Relaxed crystal structures

Sc2NiS (R-3m), relaxed in r2SCAN:
{"group": "R-3m", "cell": {"a": 3.556, "c": 19.363}, "sites": [["Sc", "6c", 0, 0, 0.2519], ["Ni", "3a", 0, 0, 0], ["S", "3b", 0, 0, 0.5]]}
